Relaxed structures from a DFT study of the reaction Ti* + ZrCl4(g) → [1 Zr in Ti's place]* + TiCl4(g) at a top Ti atom (originally bonded to 5 O) on bare rutile TiO2(110)

They can include metastable forms and reference structures, such as a clean host or a free molecule. Learned potentials proposed many of the starting structures, and made any amorphous part.

A slab (H12O78Ti35Zr), relaxed in r2SCAN+rVV10 with the first 54 atoms held:
126
Lattice="10.9719 0 0 3.3121 10.4601 0 0 0 30" pbc="T T F"
H 0.693 0.504 6
H 3.074 2.247 6
H 5.455 3.991 6
H 7.835 5.734 6
H 10.216 7.477 6
H 12.597 9.221 6
H 6.201 1.511 6.433
O 2.484 1.582 6.391
O 4.865 3.325 6.391
H 8.581 3.255 6.433
H 10.962 4.998 6.433
O 7.245 5.068 6.391
H 2.371 6.741 6.433
O 9.626 6.812 6.391
H 4.751 8.485 6.433
O 12.007 8.555 6.391
H 7.132 10.228 6.433
O 3.415 10.299 6.391
O 6.676 0.872 7.001
O 9.057 2.615 7.001
O 11.438 4.358 7.001
O 2.846 6.102 7.001
O 5.227 7.845 7.001
O 7.608 9.588 7.001
Ti 0 0 8.27
Ti 5.486 0 8.27
O 9.032 0.152 8.27
O 4.321 1.591 8.27
Ti 2.381 1.743 8.27
Ti 7.867 1.743 8.27
O 11.413 1.895 8.27
O 6.701 3.335 8.27
Ti 4.761 3.487 8.27
Ti 10.247 3.487 8.27
O 2.821 3.639 8.27
O 9.082 5.078 8.27
Ti 1.656 5.23 8.27
Ti 7.142 5.23 8.27
O 5.202 5.382 8.27
O 11.463 6.821 8.27
Ti 4.037 6.973 8.27
Ti 9.523 6.973 8.27
O 7.583 7.125 8.27
O 2.871 8.565 8.27
Ti 6.417 8.717 8.27
Ti 11.903 8.717 8.27
O 9.963 8.869 8.27
O 5.252 10.308 8.27
O 6.676 0.872 9.538
O 9.057 2.615 9.538
O 11.438 4.358 9.538
O 2.846 6.102 9.538
O 5.227 7.845 9.538
O 7.608 9.588 9.538
O 2.396 1.739 10.296
O 4.781 3.482 10.301
O 7.162 5.226 10.304
O 9.539 6.967 10.305
O 11.916 8.708 10.304
O 3.325 10.451 10.301
Ti 1.166 0.935 11.466
O 11.015 2.441 11.547
Ti 3.535 2.672 11.467
O 2.432 4.191 11.547
Ti 5.916 4.416 11.46
Ti 8.298 6.164 11.464
Ti 10.681 7.907 11.464
Ti 13.067 9.653 11.459
O 8.635 0.699 11.553
O 4.74 1.038 11.558
O 7.119 2.779 11.567
O 9.503 4.522 11.576
O 4.809 5.933 11.553
O 11.876 6.259 11.576
O 7.192 7.681 11.563
O 3.286 8.006 11.567
O 9.562 9.416 11.564
O 5.663 9.749 11.558
Ti 6.653 0.919 11.692
Ti 9.034 2.661 11.691
Ti 11.416 4.399 11.692
Ti 2.821 6.145 11.691
Ti 5.2 7.89 11.692
Ti 7.578 9.641 11.692
O 2.392 1.741 12.815
O 4.779 3.492 12.836
O 7.16 5.234 12.841
O 9.534 6.971 12.844
O 11.907 8.71 12.842
O 3.314 10.454 12.836
O 6.687 0.869 13.536
O 9.068 2.611 13.535
O 11.478 4.315 13.539
O 2.858 6.098 13.535
O 5.238 7.842 13.536
O 7.585 9.632 13.542
Ti 4.829 3.527 14.635
Ti 7.174 5.239 14.634
Ti 9.537 6.965 14.636
Ti 11.895 8.697 14.634
Ti 14.235 10.415 14.635
Zr 2.401 1.727 14.761
O 9.031 0.08 14.969
O 4.44 1.692 15.019
Ti 7.875 1.739 15.026
O 11.327 1.789 15.019
O 6.724 3.397 14.968
Ti 10.242 3.475 15.028
O 2.959 3.696 15.019
O 9.079 5.12 14.971
Ti 1.674 5.237 15.028
O 5.281 5.369 14.969
O 11.433 6.844 14.972
Ti 4.045 6.968 15.027
O 7.637 7.093 14.973
O 2.815 8.569 14.968
Ti 6.42 8.69 15.031
O 9.988 8.815 14.972
O 5.13 10.232 15.02
Ti 8.829 10.454 15.03
O 6.714 0.848 16.099
O 9.044 2.625 16.097
O 11.479 4.311 16.08
O 2.849 6.124 16.098
O 5.246 7.808 16.099
O 7.585 9.629 16.08

A slab (H12O78Ti35Zr), relaxed in r2SCAN+rVV10 with the first 54 atoms held:
126
Lattice="10.9719 0 0 3.3121 10.4601 0 0 0 30" pbc="T T F"
H 0.693 0.504 6
H 3.074 2.247 6
H 5.455 3.991 6
H 7.835 5.734 6
H 10.216 7.477 6
H 12.597 9.221 6
H 6.201 1.511 6.433
O 2.484 1.582 6.391
O 4.865 3.325 6.391
H 8.581 3.255 6.433
H 10.962 4.998 6.433
O 7.245 5.068 6.391
H 2.371 6.741 6.433
O 9.626 6.812 6.391
H 4.751 8.485 6.433
O 12.007 8.555 6.391
H 7.132 10.228 6.433
O 3.415 10.299 6.391
O 6.676 0.872 7.001
O 9.057 2.615 7.001
O 11.438 4.358 7.001
O 2.846 6.102 7.001
O 5.227 7.845 7.001
O 7.608 9.588 7.001
Ti 0 0 8.27
Ti 5.486 0 8.27
O 9.032 0.152 8.27
O 4.321 1.591 8.27
Ti 2.381 1.743 8.27
Ti 7.867 1.743 8.27
O 11.413 1.895 8.27
O 6.701 3.335 8.27
Ti 4.761 3.487 8.27
Ti 10.247 3.487 8.27
O 2.821 3.639 8.27
O 9.082 5.078 8.27
Ti 1.656 5.23 8.27
Ti 7.142 5.23 8.27
O 5.202 5.382 8.27
O 11.463 6.821 8.27
Ti 4.037 6.973 8.27
Ti 9.523 6.973 8.27
O 7.583 7.125 8.27
O 2.871 8.565 8.27
Ti 6.417 8.717 8.27
Ti 11.903 8.717 8.27
O 9.963 8.869 8.27
O 5.252 10.308 8.27
O 6.676 0.872 9.538
O 9.057 2.615 9.538
O 11.438 4.358 9.538
O 2.846 6.102 9.538
O 5.227 7.845 9.538
O 7.608 9.588 9.538
O 2.402 1.73 10.315
O 4.787 3.452 10.3
O 7.181 5.209 10.297
O 9.557 6.943 10.305
O 11.927 8.684 10.297
O 3.352 10.437 10.3
Ti 5.944 4.359 11.44
Ti 13.111 9.608 11.438
O 8.636 0.692 11.507
Ti 1.226 0.878 11.511
O 11.035 2.437 11.544
Ti 3.566 2.601 11.508
O 2.43 4.17 11.544
O 4.817 5.929 11.507
Ti 8.337 6.108 11.47
O 7.2 7.661 11.523
Ti 10.72 7.857 11.47
O 9.579 9.403 11.524
O 4.764 1.036 11.567
O 7.129 2.769 11.596
O 9.51 4.502 11.594
O 11.894 6.247 11.593
O 3.293 7.994 11.595
O 5.657 9.726 11.567
Ti 6.691 0.875 11.659
Ti 9.077 2.609 11.686
Ti 11.45 4.348 11.691
Ti 2.852 6.092 11.686
Ti 5.232 7.834 11.659
Ti 7.62 9.583 11.659
O 10.903 0.046 12.809
O 4.751 3.575 12.809
O 7.159 5.245 12.84
O 9.538 6.966 12.849
O 11.897 8.714 12.84
O 2.444 1.67 12.869
O 6.744 0.794 13.529
O 9.124 2.536 13.544
O 2.911 6.023 13.544
O 5.292 7.764 13.528
O 7.635 9.562 13.479
O 11.494 4.293 13.555
Ti 10.864 0.05 14.611
Ti 4.758 3.613 14.611
Ti 7.193 5.224 14.637
Ti 9.575 6.915 14.647
Ti 11.906 8.674 14.636
O 4.641 1.757 14.775
O 5.01 10.061 14.772
Zr 2.655 1.38 14.853
O 6.745 3.405 14.936
O 2.802 8.553 14.938
Ti 5.591 0.003 14.955
O 9.001 0.055 15.006
Ti 7.876 1.778 15.022
Ti 10.325 3.411 15.026
Ti 1.715 5.139 15.026
O 9.097 5.088 14.959
O 5.316 5.39 15.007
O 11.46 6.818 14.958
Ti 4.011 6.982 15.023
O 7.671 7.111 15.034
Ti 6.392 8.626 14.955
O 9.962 8.789 15.033
O 11.493 1.764 15.081
O 2.933 3.531 15.08
O 7.26 10.075 15.86
O 6.7 0.852 16.088
O 9.089 2.589 16.09
O 11.478 4.314 16.1
O 2.872 6.07 16.09
O 5.249 7.825 16.087
